Relaxed crystal structures

Ca4P2O (I4/mmm), relaxed in r2SCANh:
{"group": "I4/mmm", "cell": {"a": 4.482, "c": 15.034}, "sites": [["Ca", "4c", 0, 0.5, 0], ["Ca", "4e", 0, 0, 0.1731], ["P", "4e", 0, 0, 0.3639], ["O", "2a", 0, 0, 0]]}

Ba2ZrS4 (I4/mmm), relaxed in r2SCANh:
{"group": "I4/mmm", "cell": {"a": 4.977, "c": 15.807}, "sites": [["S", "4c", 0, 0.5, 0], ["S", "4e", 0, 0, 0.163], ["Ba", "4e", 0, 0, 0.3582], ["Zr", "2a", 0, 0, 0]]}

La2ZrO2N2 (I4/mmm), relaxed in r2SCAN:
{"group": "I4/mmm", "cell": {"a": 4.259, "c": 12.228}, "sites": [["N", "4c", 0, 0.5, 0], ["O", "4e", 0, 0, 0.1791], ["La", "4e", 0, 0, 0.3649], ["Zr", "2a", 0, 0, 0]]}

La2TiO2N2 (I4/mmm), relaxed in r2SCANh:
{"group": "I4/mmm", "cell": {"a": 3.977, "c": 12.375}, "sites": [["N", "4c", 0, 0.5, 0], ["O", "4e", 0, 0, 0.1704], ["La", "4e", 0, 0, 0.3639], ["Ti", "2a", 0, 0, 0]]}

Ac2TiO2N2 (I4/mmm), relaxed in r2SCANh:
{"group": "I4/mmm", "cell": {"a": 4.028, "c": 12.946}, "sites": [["N", "4c", 0, 0.5, 0], ["O", "4e", 0, 0, 0.1653], ["Ac", "4e", 0, 0, 0.3639], ["Ti", "2a", 0, 0, 0]]}

Ca2TiO2S2 (I4/mmm), relaxed in r2SCAN:
{"group": "I4/mmm", "cell": {"a": 3.916, "c": 14.623}, "sites": [["O", "4c", 0, 0.5, 0], ["S", "4e", 0, 0, 0.1675], ["Ca", "4e", 0, 0, 0.3717], ["Ti", "2a", 0, 0, 0]]}

Ac2TiO2N2 (Imm2), relaxed in r2SCANh:
{"group": "Imm2", "cell": {"a": 3.999, "b": 3.938, "c": 13.464}, "sites": [["Ti", "2a", 0, 0, 0.0123], ["N", "2a", 0, 0, 0.1529], ["O", "2a", 0, 0, 0.8212], ["Ac", "2a", 0, 0, 0.3597], ["Ac", "2a", 0, 0, 0.6402], ["O", "2b", 0, 0.5, -0.0097], ["N", "2b", 0, 0.5, 0.4912]]}

Ac2TiO2N2 (I4/mmm), relaxed in r2SCANh:
{"group": "I4/mmm", "cell": {"a": 3.979, "c": 13.205}, "sites": [["Ac", "4e", 0, 0, 0.354], ["Ti", "2a", 0, 0, 0], ["O", "4c", 0, 0.5, 0], ["N", "4e", 0, 0, 0.1574]]}
